Relaxed structures from a DFT study of interstitial H at the extrinsic stacking fault on (111) in GaAs (F-43m)

They can include metastable forms, forms that only their symmetry keeps from distorting, and reference structures, such as a clean host or a free molecule. Many lattices were held, and may come from another functional. Learned potentials proposed many of the starting structures, and made any amorphous part.

A periodic cell with the fault and a point defect at one site (84 As, 84 Ga and 1 H atoms, charge +1), relaxed in r2SCAN:
169
Lattice="12.0318 -6.9465 0 0 13.8931 0 0 0 22.9622" pbc="T T T"
As 10.022 -3.472 2.429
As 4.011 -0.003 2.428
As 8.022 -0.001 2.428
As 12.027 0.002 2.428
As 2.004 3.473 2.429
As 6.017 3.473 2.428
As 10.031 3.475 2.429
As 4.01 6.947 2.428
As 8.024 6.948 2.428
As 12.031 6.945 2.427
As 2.005 10.415 2.428
As 6.016 10.414 2.427
Ga 8.021 -4.632 3.247
Ga 12.026 -4.63 3.231
Ga 6.018 -1.165 3.232
Ga 10.026 -1.158 3.244
Ga 4.011 2.314 3.232
Ga 8.027 2.317 3.232
Ga 2.001 5.792 3.231
Ga 6.02 5.791 3.232
Ga 10.027 5.789 3.244
Ga 0 9.262 3.247
Ga 4.011 9.261 3.243
Ga 2.004 12.73 3.231
As 8.022 -4.631 5.706
As 12.018 -4.626 5.687
As 6.019 -1.175 5.687
As 10.025 -1.157 5.703
As 4.012 2.314 5.699
As 8.037 2.321 5.687
As 1.993 5.798 5.687
As 6.03 5.798 5.687
As 10.03 5.79 5.702
As 0.001 9.261 5.706
As 4.011 9.258 5.702
As 2.004 12.718 5.687
Ga 8.026 -2.318 6.527
Ga 12.03 -2.315 6.517
Ga 1.98 1.142 6.468
Ga 6.044 1.141 6.468
Ga 10.031 1.157 6.527
Ga 8.026 4.633 6.516
Ga 12.03 4.628 6.527
Ga 4.012 4.66 6.467
Ga 2.006 8.107 6.527
Ga 6.018 8.107 6.526
Ga 10.025 8.103 6.527
Ga 4.012 11.573 6.516
As 10.03 -5.786 9.001
As 8.02 -2.317 9.001
As 12.016 -2.307 8.99
As 1.943 1.12 8.953
As 6.083 1.12 8.954
As 10.027 1.161 9.001
As 8.038 4.64 8.99
As 4.012 4.704 8.952
As 2.005 8.1 9.001
As 6.02 8.102 9
As 0.004 11.577 9.001
As 4.012 11.558 8.99
Ga 4.015 2.313 9.24
Ga 8.023 -4.632 9.826
Ga 12.015 -4.603 9.828
Ga 6.003 -1.19 9.827
Ga 10.014 -1.15 9.831
Ga 8.042 2.343 9.827
Ga 1.972 5.789 9.828
Ga 6.05 5.792 9.826
Ga 10.04 5.796 9.83
Ga 4.011 9.246 9.83
Ga 0.002 9.262 9.826
Ga 2.021 12.704 9.826
H 3.96 2.338 11.114
As 8.022 -4.629 12.277
As 12.025 -4.634 12.28
As 6.025 -1.161 12.278
As 10.026 -1.156 12.282
As 8.03 2.312 12.279
As 2.005 5.798 12.28
As 6.016 5.801 12.278
As 10.027 5.791 12.281
As 0 9.264 12.277
As 4.011 9.262 12.28
As 1.996 12.731 12.278
As 4.006 2.317 12.646
Ga 10.019 -3.471 13.11
Ga 8.026 -0.001 13.119
Ga 12.026 0.007 13.11
Ga 10.034 3.477 13.112
Ga 12.027 6.945 13.119
Ga 4.01 6.952 13.118
Ga 8.027 6.954 13.11
Ga 2.003 10.412 13.11
Ga 6.017 10.413 13.11
Ga 4.009 -0.099 13.169
Ga 1.918 3.524 13.182
Ga 6.1 3.525 13.168
As 6.015 -3.473 15.575
As 10.022 -3.47 15.576
As 0 0.003 15.582
As 4.009 -0.016 15.62
As 8.019 0.003 15.583
As 12.029 0.004 15.576
As 1.985 3.485 15.629
As 6.03 3.484 15.618
As 10.027 3.477 15.577
As 4.009 6.947 15.582
As 8.021 6.95 15.576
As 2.003 10.419 15.576
Ga 8.019 -4.628 16.398
Ga 12.012 -4.634 16.419
Ga 6.026 -1.167 16.415
Ga 10.027 -1.156 16.4
Ga 4.01 2.317 16.412
Ga 8.036 2.314 16.416
Ga 12.03 2.318 16.399
Ga 2 5.809 16.419
Ga 6.019 5.806 16.415
Ga 10.025 5.792 16.4
Ga 4.009 9.265 16.399
Ga 1.993 12.726 16.415
As 8.019 -4.629 18.85
As 12.024 -4.632 18.864
As 6.018 -1.161 18.861
As 10.025 -1.156 18.852
As 4.01 2.316 18.86
As 8.024 2.316 18.862
As 12.03 2.317 18.851
As 2.002 5.796 18.864
As 6.015 5.794 18.861
As 10.024 5.79 18.851
As 4.009 9.264 18.85
As 2 12.733 18.861
Ga 8.024 -2.317 19.671
Ga 12.028 -2.313 19.671
Ga 2.001 1.157 19.67
Ga 6.018 1.156 19.67
Ga 10.029 1.158 19.671
Ga 4.009 4.636 19.67
Ga 8.022 4.634 19.671
Ga 12.026 4.63 19.67
Ga 2.004 8.111 19.672
Ga 6.014 8.11 19.67
Ga 10.02 8.104 19.672
Ga 4.009 11.577 19.67
As 8.021 -2.316 22.123
As 12.029 -2.315 22.124
As 2.004 1.157 22.122
As 6.015 1.157 22.123
As 10.026 1.158 22.123
As 4.009 4.632 22.123
As 8.021 4.631 22.124
As 12.03 4.63 22.122
As 2.003 8.106 22.124
As 6.015 8.105 22.122
As 10.023 8.104 22.123
As 4.009 11.577 22.123
Ga 10.024 -3.473 22.937
Ga 4.01 0 22.934
Ga 8.022 -0.001 22.935
Ga 12.03 0.001 22.935
Ga 2.004 3.473 22.935
Ga 6.015 3.473 22.933
Ga 10.027 3.474 22.936
Ga 4.009 6.948 22.935
Ga 8.02 6.947 22.936
Ga 12.029 6.946 22.933
Ga 2.004 10.42 22.936
Ga 6.015 10.418 22.935

A periodic cell with the fault and a point defect at one site (84 As, 84 Ga and 1 H atoms, charge +1), relaxed in r2SCAN:
169
Lattice="12.0318 -6.9465 0 0 13.8931 0 0 0 22.9622" pbc="T T T"
As 6.023 -3.47 2.432
As 10.033 -3.47 2.428
As 0.005 0.004 2.428
As 4.015 0.004 2.429
As 8.024 0.005 2.427
As 2.01 3.478 2.428
As 6.02 3.477 2.432
As 10.032 3.475 2.43
As 0.006 6.948 2.423
As 4.02 6.952 2.427
As 8.028 6.951 2.429
As 2.011 10.422 2.431
Ga 8.029 -4.627 3.243
Ga 2.011 -1.154 3.24
Ga 6.021 -1.153 3.243
Ga 10.029 -1.152 3.235
Ga 0.006 2.32 3.243
Ga 4.014 2.32 3.243
Ga 8.026 2.32 3.243
Ga 2.015 5.796 3.236
Ga 6.023 5.793 3.243
Ga 10.033 5.792 3.24
Ga 0.006 9.263 3.239
Ga 4.018 9.267 3.244
As 8.027 -4.623 5.7
As 2.012 -1.15 5.698
As 6.022 -1.149 5.7
As 10.025 -1.145 5.691
As 0.006 2.327 5.702
As 4.017 2.324 5.7
As 8.025 2.325 5.7
As 2.019 5.802 5.691
As 6.023 5.797 5.7
As 10.032 5.796 5.698
As 0.006 9.267 5.695
As 4.019 9.272 5.7
Ga 10.031 -5.782 6.513
Ga 4.017 -2.306 6.519
Ga 8.026 -2.308 6.519
Ga 2.013 1.165 6.513
Ga 6.022 1.166 6.519
Ga 10.031 1.169 6.515
Ga 4.018 4.639 6.519
Ga 8.027 4.64 6.519
Ga 0.006 4.656 6.49
Ga 2.014 8.116 6.515
Ga 6.023 8.112 6.519
Ga 0.006 11.583 6.507
As 10.022 -5.782 8.992
As 4.016 -2.303 8.993
As 8.02 -2.305 8.994
As 2.019 1.164 8.993
As 6.021 1.167 8.992
As 10.027 1.171 8.988
As 4.021 4.641 8.994
As 8.026 4.643 8.994
As 0.005 4.683 8.96
As 2.015 8.119 8.988
As 6.02 8.114 8.992
As 0.005 11.569 8.983
Ga 0.004 2.356 9.695
Ga 8.018 -4.618 9.811
Ga 6.017 -1.144 9.817
Ga 10.018 -1.14 9.805
Ga 4.022 2.329 9.811
Ga 8.024 2.326 9.809
Ga 2.023 5.808 9.804
Ga 6.024 5.802 9.817
Ga 10.045 5.788 9.788
Ga 0.004 9.257 9.815
Ga 4.017 9.274 9.809
Ga 1.996 12.733 9.789
As 0.009 2.69 12.143
As 6.014 -1.152 12.273
As 10.013 -1.106 12.262
As 4.021 2.315 12.268
As 8.001 2.313 12.264
As 9.973 5.74 12.255
As 2.031 5.848 12.262
As 6.028 5.793 12.272
As 0.004 9.264 12.271
As 4.041 9.261 12.264
As 8.018 9.261 12.268
As 2.067 12.684 12.256
H 0.037 1.24 12.657
Ga 6.021 -3.461 13.108
Ga 9.943 -3.39 13.12
Ga 4.027 0.011 13.133
Ga 8.003 0.017 13.108
Ga 10.006 3.422 13.109
Ga 6.02 3.482 13.108
Ga 2.103 3.566 13.12
Ga 0.004 6.957 13.109
Ga 4.041 6.966 13.108
Ga 8.011 6.958 13.133
Ga 2.035 10.367 13.11
Ga 0.003 13.378 13.284
As 10.019 -3.471 15.572
As 4.016 -0.004 15.59
As 8.023 -0.006 15.572
As 2.021 3.476 15.571
As 6.023 3.469 15.573
As 10.026 3.455 15.576
As 0.005 6.943 15.572
As 4.019 6.94 15.573
As 8.025 6.943 15.59
As 2.016 10.401 15.576
As 6.019 10.416 15.573
As 0.005 13.85 15.651
Ga 6.026 -1.166 16.404
Ga 10.032 -1.152 16.4
Ga 0.005 2.334 16.37
Ga 4.024 2.313 16.404
Ga 8.02 2.304 16.403
Ga 2.011 5.794 16.401
Ga 6.017 5.78 16.404
Ga 10.001 5.755 16.431
Ga 0.005 9.254 16.402
Ga 4.023 9.25 16.404
Ga 8.017 9.26 16.406
Ga 2.04 12.701 16.431
As 10.03 -1.161 18.848
As 0.005 2.304 18.827
As 2.011 5.786 18.849
As 8.025 -4.633 18.853
As 6.021 -1.162 18.853
As 4.016 2.314 18.851
As 8.023 2.309 18.852
As 6.02 5.784 18.853
As 10.024 5.775 18.872
As 0.005 9.256 18.851
As 4.018 9.256 18.853
As 2.017 12.723 18.872
Ga 8.027 -2.317 19.67
Ga 2.012 1.155 19.663
Ga 6.019 1.153 19.67
Ga 10.03 1.154 19.668
Ga 0.005 4.624 19.656
Ga 4.015 4.629 19.67
Ga 8.017 4.62 19.68
Ga 2.012 8.101 19.669
Ga 6.022 8.099 19.671
Ga 10.03 8.101 19.663
Ga 0.005 11.566 19.676
Ga 4.025 11.567 19.68
As 10.033 -5.788 22.116
As 4.018 -2.318 22.129
As 8.027 -2.315 22.122
As 2.008 1.159 22.117
As 6.019 1.158 22.121
As 10.03 1.156 22.12
As 0.005 4.627 22.111
As 4.015 4.631 22.122
As 8.024 4.628 22.129
As 2.012 8.103 22.121
As 6.023 8.104 22.122
As 0.005 11.575 22.126
Ga 6.024 -3.474 22.94
Ga 10.033 -3.473 22.935
Ga 0.005 0.001 22.935
Ga 4.014 0.001 22.936
Ga 8.024 0.001 22.936
Ga 2.009 3.474 22.935
Ga 6.018 3.473 22.94
Ga 10.031 3.471 22.939
Ga 0.005 6.945 22.93
Ga 4.018 6.948 22.936
Ga 8.028 6.947 22.936
Ga 2.012 10.418 22.94

A periodic cell with the fault and a point defect at one site (84 As, 84 Ga and 1 H atoms, charge +1), relaxed in r2SCAN:
169
Lattice="12.0318 -6.9465 0 0 13.8931 0 0 0 22.9622" pbc="T T T"
As 10.005 -3.462 2.411
As 4.014 -0.003 2.42
As 8.022 0 2.432
As 2.005 3.478 2.42
As 6.036 3.484 2.411
As 10.027 3.471 2.432
As -0.001 6.946 2.431
As 4.011 6.946 2.432
As 8.02 6.947 2.432
As 12.026 6.942 2.42
As 2.005 10.396 2.411
As 6.015 10.419 2.431
Ga 12.009 -4.62 3.188
Ga 6.02 -1.16 3.241
Ga 10.028 -1.155 3.248
Ga 4.033 2.328 3.188
Ga 8.024 2.312 3.249
Ga 12.029 2.313 3.248
Ga 2.006 5.793 3.241
Ga 6.015 5.792 3.248
Ga 10.022 5.785 3.242
Ga 4.014 9.26 3.248
Ga 8.018 9.259 3.248
Ga 2.005 12.709 3.189
As 8.021 -4.632 5.708
As 11.974 -4.599 5.661
As 6.028 -1.165 5.701
As 10.027 -1.159 5.707
As 4.07 2.348 5.66
As 8.023 2.314 5.708
As 2.006 5.801 5.701
As 6.017 5.788 5.707
As 10.015 5.781 5.701
As 0 9.26 5.707
As 4.012 9.26 5.707
As 2.006 12.665 5.662
Ga 2.007 1.155 5.989
Ga 4.041 -2.323 6.537
Ga 8.031 -2.321 6.542
Ga 6.036 1.135 6.537
Ga 10.028 1.156 6.538
Ga 8.014 4.625 6.542
Ga 12.004 4.623 6.537
Ga 0.01 4.657 6.538
Ga 4.002 4.658 6.537
Ga 2.007 8.113 6.542
Ga 6.017 8.103 6.538
Ga 10.009 8.082 6.538
H 2 1.19 7.855
As 4.021 -2.322 9.006
As 8.02 -2.315 9.008
As 6.026 1.152 9.006
As 10.027 1.157 9.006
As 0 4.641 9.007
As 4.011 4.642 9.006
As 8.023 4.631 9.009
As 12.021 4.624 9.006
As 2.006 8.102 9.008
As 6.016 8.104 9.006
As 10.017 8.098 9.007
As 2.005 1.16 9.395
Ga 6.019 -1.16 9.844
Ga 10.019 -1.154 9.835
Ga 8.03 2.318 9.835
Ga 2.006 5.792 9.844
Ga 6.023 5.794 9.835
Ga 10.022 5.786 9.845
Ga -0.001 9.252 9.835
Ga 4.011 9.252 9.834
Ga 8.013 9.265 9.835
Ga 11.941 -4.579 9.9
Ga 4.102 2.368 9.899
Ga 2.005 12.632 9.891
As 8.02 -4.631 12.285
As 12.013 -4.62 12.334
As 6.02 -1.16 12.289
As 10.025 -1.157 12.285
As 4.029 2.326 12.333
As 8.023 2.317 12.285
As 2.005 5.793 12.29
As 6.018 5.79 12.285
As 10.023 5.787 12.29
As 0 9.261 12.285
As 4.01 9.26 12.284
As 2.006 12.716 12.327
Ga 10.004 -3.461 13.137
Ga 4.02 -0.006 13.122
Ga 8.023 0.003 13.112
Ga 12.027 0.001 13.111
Ga 2.005 3.485 13.124
Ga 6.037 3.485 13.137
Ga 10.028 3.469 13.113
Ga 4.014 6.947 13.112
Ga 8.018 6.95 13.113
Ga 12.022 6.941 13.123
Ga 2.005 10.397 13.134
Ga 6.014 10.416 13.111
As 10.018 -3.468 15.595
As -0.001 0 15.584
As 4.01 0 15.584
As 8.02 0.002 15.577
As 12.029 -0.001 15.577
As 2.004 3.474 15.585
As 6.022 3.478 15.595
As 10.028 3.473 15.578
As 4.012 6.945 15.577
As 8.021 6.949 15.578
As 2.005 10.412 15.593
As 6.013 10.419 15.576
Ga 12.028 -4.629 16.4
Ga 6.017 -1.159 16.395
Ga 10.024 -1.151 16.402
Ga 4.013 2.318 16.399
Ga 8.027 2.315 16.402
Ga 12.028 2.312 16.402
Ga 2.004 5.792 16.396
Ga 6.018 5.794 16.403
Ga 10.025 5.788 16.396
Ga 4.014 9.258 16.401
Ga 8.015 9.262 16.402
Ga 2.004 12.733 16.399
As 6.014 -1.157 18.846
As 2.003 5.789 18.847
As 10.026 5.79 18.848
As 12.029 -4.63 18.851
As 10.023 -1.155 18.853
As 4.01 2.316 18.851
As 8.022 2.316 18.853
As 12.029 2.313 18.853
As 6.016 5.791 18.854
As 4.011 9.26 18.852
As 8.016 9.262 18.853
As 2.003 12.735 18.851
Ga 4.01 -2.316 19.66
Ga 8.018 -2.313 19.66
Ga 12.03 -2.314 19.661
Ga 2.004 1.158 19.661
Ga 6.016 1.157 19.661
Ga 10.025 1.159 19.67
Ga 4.009 4.633 19.661
Ga 8.023 4.633 19.661
Ga 12.029 4.63 19.661
Ga 2.005 8.102 19.661
Ga 6.014 8.104 19.67
Ga 10.023 8.105 19.661
As 8.014 -2.312 22.115
As 12.029 -2.314 22.116
As 2.004 1.158 22.117
As 6.017 1.158 22.116
As 10.025 1.158 22.125
As 4.011 4.633 22.116
As 8.026 4.634 22.116
As 12.029 4.629 22.117
As 2.004 8.098 22.115
As 6.014 8.104 22.124
As 10.022 8.104 22.117
As 4.01 11.576 22.116
Ga 6.014 -3.473 22.934
Ga 10.019 -3.47 22.917
Ga 4.011 -0.001 22.923
Ga 8.021 0.001 22.935
Ga 12.031 0 22.934
Ga 2.004 3.476 22.923
Ga 6.021 3.476 22.917
Ga 10.026 3.473 22.936
Ga 4.011 6.946 22.935
Ga 8.02 6.947 22.935
Ga 12.029 6.945 22.922
Ga 2.004 10.413 22.917

A periodic cell with the fault and a point defect at one site (84 As, 84 Ga and 1 H atoms, charge +1), relaxed in r2SCAN:
169
Lattice="12.0318 -6.9465 0 0 13.8931 0 0 0 22.9622" pbc="T T T"
As 4.009 -0.369 2.301
As 10.032 -3.475 2.433
As 8.03 0.002 2.43
As 12.009 0.005 2.427
As 1.951 3.526 2.42
As 6.074 3.525 2.42
As 10.022 3.472 2.433
As 4.012 6.95 2.433
As 12.024 6.948 2.43
As 8.044 6.953 2.427
As 1.988 10.37 2.426
As 6.033 10.375 2.427
H 3.981 1.093 2.771
Ga 8.044 -4.643 3.265
Ga 12.018 -4.641 3.283
Ga 6.104 -1.234 3.284
Ga 10.028 -1.166 3.266
Ga 8.039 2.306 3.284
Ga 12.009 2.301 3.265
Ga 1.984 5.845 3.268
Ga 6.039 5.844 3.268
Ga 10.026 5.782 3.265
Ga 4.012 9.256 3.267
Ga 1.916 12.653 3.281
Ga 4.013 2.831 3.445
As 8.023 -4.623 5.716
As 12.02 -4.618 5.725
As 2.007 -1.156 5.721
As 6.017 -1.155 5.723
As 10.027 -1.15 5.717
As 8.036 2.329 5.725
As 2.002 5.803 5.721
As 6.021 5.804 5.721
As 10.029 5.796 5.716
As 0.001 9.269 5.716
As 4.011 9.265 5.717
As 4.012 2.341 5.794
Ga 1.974 1.16 6.545
Ga 6.05 1.161 6.546
Ga 2.004 8.117 6.55
Ga 6.02 8.119 6.55
Ga 4.012 11.575 6.547
Ga 8.03 -2.311 6.551
Ga 12.03 -2.301 6.551
Ga 10.038 1.161 6.552
Ga 8.025 4.646 6.551
Ga 12.027 4.635 6.551
Ga 4.013 4.684 6.588
Ga 10.018 8.107 6.551
As 10.026 -5.786 9.013
As 4.011 -2.312 9.01
As 8.023 -2.312 9.013
As 2.005 1.159 9.008
As 6.017 1.161 9.009
As 10.028 1.16 9.014
As 0 4.635 9.013
As 4.011 4.647 9.038
As 8.022 4.635 9.013
As 2.005 8.111 9.013
As 6.017 8.112 9.013
As -0.001 11.581 9.013
Ga 8.023 -4.628 9.834
Ga 2.005 -1.157 9.831
Ga 6.017 -1.156 9.831
Ga 10.027 -1.155 9.834
Ga -0.001 2.318 9.831
Ga 4.01 2.319 9.829
Ga 8.023 2.319 9.832
Ga 1.997 5.8 9.84
Ga 6.025 5.8 9.84
Ga 10.026 5.792 9.833
Ga -0.001 9.266 9.834
Ga 4.01 9.266 9.833
As 8.022 -4.63 12.282
As 2.006 -1.157 12.28
As 6.016 -1.157 12.28
As 10.027 -1.158 12.282
As 0 2.315 12.28
As 4.011 2.315 12.278
As 8.021 2.315 12.28
As 2.003 5.791 12.286
As 6.019 5.791 12.286
As 10.026 5.789 12.282
As -0.001 9.263 12.282
As 4.011 9.263 12.282
Ga 6.017 -3.473 13.101
Ga 10.027 -3.473 13.102
Ga 0 -0.001 13.101
Ga 4.011 -0.001 13.101
Ga 8.021 -0.001 13.101
Ga 12.029 0.001 13.105
Ga 2.005 3.472 13.1
Ga 6.016 3.472 13.1
Ga 10.026 3.473 13.103
Ga 4.01 6.946 13.099
Ga 8.024 6.948 13.105
Ga 2.004 10.42 13.102
As 10.027 -3.476 15.57
As 4.01 -0.004 15.57
As 8.022 -0.004 15.57
As 2.005 3.469 15.569
As 6.016 3.469 15.568
As 10.026 3.47 15.571
As -0.001 6.944 15.572
As 4.011 6.939 15.565
As 8.023 6.944 15.572
As 2.005 10.417 15.569
As 6.017 10.417 15.569
As -0.001 13.89 15.569
Ga 6.017 -1.161 16.385
Ga 10.027 -1.161 16.387
Ga 0 2.312 16.384
Ga 4.011 2.312 16.384
Ga 8.021 2.312 16.384
Ga 2.004 5.785 16.383
Ga 6.017 5.784 16.383
Ga 10.027 5.785 16.388
Ga 0 9.26 16.387
Ga 4.011 9.253 16.375
Ga 8.022 9.26 16.387
Ga 2.004 12.733 16.385
As 12.03 -4.638 18.841
As 6.016 -1.166 18.842
As 10.027 -1.164 18.844
As 4.011 2.31 18.842
As 8.023 2.308 18.841
As 2.002 5.781 18.839
As 6.018 5.781 18.839
As 10.026 5.781 18.845
As 4.011 9.241 18.827
As -0.001 9.256 18.844
As 8.022 9.256 18.843
As 2.004 12.728 18.842
Ga 2.004 1.153 19.649
Ga 6.018 1.152 19.649
Ga 4.01 4.627 19.644
Ga 4.01 11.553 19.624
Ga 8.023 -2.322 19.656
Ga 10.027 1.151 19.656
Ga 0 4.622 19.656
Ga 8.021 4.622 19.655
Ga 2.004 8.095 19.652
Ga 6.018 8.095 19.652
Ga 10.026 8.097 19.656
Ga -0.001 11.57 19.656
As 8.026 -2.324 22.116
As 10.027 1.149 22.115
As 1.997 1.151 22.114
As 6.024 1.151 22.115
As 0.001 4.619 22.117
As 4.011 4.639 22.106
As 8.022 4.62 22.117
As 12.028 4.622 22.117
As 2.003 8.091 22.111
As 6.02 8.092 22.112
As 10.026 8.096 22.116
As 4.011 11.524 22.078
Ga 4.011 -0.045 22.813
Ga 10.029 -3.485 22.937
Ga 8.028 -0.012 22.932
Ga 2.021 3.475 22.911
Ga 6.003 3.475 22.911
Ga 10.025 3.462 22.937
Ga 0 6.937 22.93
Ga 8.023 6.937 22.931
Ga 12.026 6.934 22.932
Ga 4.011 6.952 22.937
Ga 1.994 10.403 22.927
Ga 6.029 10.403 22.927

A periodic cell with the fault and a point defect at one site (84 As, 84 Ga and 1 H atoms, charge +1), relaxed in r2SCAN:
169
Lattice="12.0318 -6.9465 0 0 13.8931 0 0 0 22.9622" pbc="T T T"
H 1.351 0.781 1.79
As 6.02 -3.468 2.433
As 10.01 -3.453 2.431
As 4.033 -0.015 2.448
As 8.034 -0.001 2.429
As 0.137 0.08 2.387
As 10.04 3.431 2.411
As 2.003 3.5 2.447
As 6.006 3.467 2.432
As 0.007 6.947 2.433
As 4.017 6.957 2.429
As 7.992 6.979 2.41
As 2.015 10.396 2.432
Ga 8.02 -4.602 3.279
Ga 12.009 -4.533 3.317
Ga 6.04 -1.156 3.264
Ga 10.034 -1.142 3.267
Ga 3.999 2.309 3.266
Ga 7.997 2.3 3.265
Ga 2.019 5.809 3.263
Ga 5.991 5.775 3.265
Ga 0.025 9.246 3.279
Ga 4.029 9.261 3.267
Ga 2.078 12.668 3.316
Ga 9.714 5.608 3.379
As 8.015 -4.622 5.723
As 2.021 -1.161 5.749
As 6.025 -1.155 5.716
As 10.032 -1.156 5.717
As 0.007 2.329 5.749
As 4.017 2.318 5.717
As 8.026 2.315 5.715
As 2.014 5.794 5.716
As 6.019 5.792 5.715
As 0.006 9.25 5.723
As 4.016 9.264 5.717
As 10.049 5.801 5.754
Ga 6.018 1.158 6.547
Ga 10.028 1.154 6.55
Ga 4.013 4.631 6.547
Ga 6.015 8.105 6.55
Ga 10.02 -5.753 6.554
Ga 4.034 -2.321 6.558
Ga 8.027 -2.304 6.551
Ga 2.02 1.165 6.554
Ga 8.006 4.621 6.555
Ga 0.008 4.652 6.558
Ga 2.019 8.102 6.551
Ga 0.029 11.552 6.554
As 10.03 -5.788 9.015
As 4.02 -2.317 9.019
As 8.027 -2.315 9.014
As 2.011 1.159 9.015
As 6.02 1.158 9.01
As 10.031 1.157 9.012
As 0.006 4.636 9.019
As 4.015 4.631 9.01
As 8.026 4.632 9.015
As 2.011 8.106 9.013
As 6.02 8.105 9.012
As 0.005 11.577 9.015
Ga 8.023 -4.63 9.833
Ga 2.013 -1.158 9.832
Ga 6.024 -1.156 9.835
Ga 10.03 -1.157 9.835
Ga 0.006 2.319 9.832
Ga 4.017 2.316 9.833
Ga 8.026 2.311 9.831
Ga 2.013 5.791 9.834
Ga 6.017 5.791 9.831
Ga 10.032 5.789 9.833
Ga 0.004 9.259 9.833
Ga 4.015 9.261 9.835
As 8.023 -4.631 12.282
As 2.009 -1.159 12.28
As 6.02 -1.157 12.282
As 10.029 -1.157 12.282
As 0.003 2.316 12.281
As 4.015 2.315 12.281
As 8.024 2.315 12.28
As 2.01 5.789 12.282
As 6.019 5.788 12.279
As 10.03 5.788 12.281
As 0.003 9.261 12.282
As 4.014 9.261 12.283
Ga 6.018 -3.473 13.102
Ga 10.028 -3.473 13.101
Ga 0.003 0 13.101
Ga 4.014 -0.001 13.101
Ga 8.024 0 13.103
Ga 2.008 3.473 13.101
Ga 6.02 3.473 13.1
Ga 10.029 3.472 13.101
Ga 0.003 6.945 13.101
Ga 4.014 6.945 13.103
Ga 8.023 6.946 13.101
Ga 2.008 10.418 13.101
As 6.015 -3.473 15.57
As 10.026 -3.473 15.568
As 0.001 -0.001 15.569
As 4.012 0 15.569
As 8.022 -0.001 15.571
As 2.007 3.473 15.568
As 6.019 3.474 15.567
As 10.027 3.472 15.57
As 0.001 6.944 15.568
As 4.011 6.946 15.571
As 8.021 6.946 15.569
As 2.006 10.418 15.568
Ga 8.02 -4.63 16.381
Ga 2.007 -1.16 16.382
Ga 6.016 -1.158 16.387
Ga 10.027 -1.158 16.386
Ga 0 2.316 16.382
Ga 4.015 2.317 16.379
Ga 8.022 2.314 16.386
Ga 2.006 5.788 16.386
Ga 6.016 5.788 16.386
Ga 10.027 5.788 16.382
Ga 0.001 9.259 16.381
Ga 4.011 9.261 16.386
As 8.014 -4.628 18.837
As 2.006 -1.159 18.838
As 6.014 -1.159 18.844
As 10.025 -1.159 18.843
As 0 2.316 18.838
As 4.018 2.319 18.833
As 8.018 2.311 18.844
As 2.003 5.787 18.843
As 6.011 5.787 18.843
As 10.023 5.786 18.84
As -0.001 9.254 18.837
As 4.009 9.261 18.843
Ga 10.02 -5.786 19.635
Ga 2.015 1.163 19.632
Ga 8.016 4.628 19.646
Ga 0 11.57 19.635
Ga 8.02 -2.315 19.655
Ga 12.03 -2.316 19.655
Ga 6.012 1.154 19.659
Ga 10.025 1.156 19.654
Ga 4.006 4.629 19.659
Ga 2.006 8.102 19.656
Ga 6.014 8.102 19.654
Ga 4.009 11.576 19.655
As 8.016 -2.316 22.116
As 12.028 -2.313 22.116
As 10.02 1.149 22.115
As 1.996 1.152 22.086
As 6.001 1.152 22.121
As 3.997 4.621 22.121
As 8.003 4.621 22.108
As 12.029 4.596 22.098
As 2.002 8.1 22.116
As 6.005 8.103 22.115
As 9.995 8.12 22.098
As 4.011 11.573 22.116
Ga 11.992 6.923 22.812
Ga 10.025 -3.459 22.933
Ga 3.996 -0.011 22.942
Ga 8.011 -0.001 22.933
Ga 12.03 0.002 22.936
Ga 1.989 3.466 22.941
Ga 6 3.464 22.936
Ga 10.008 3.469 22.902
Ga 4.005 6.939 22.933
Ga 8.009 6.934 22.902
Ga 2.016 10.411 22.934
Ga 6.016 10.418 22.937
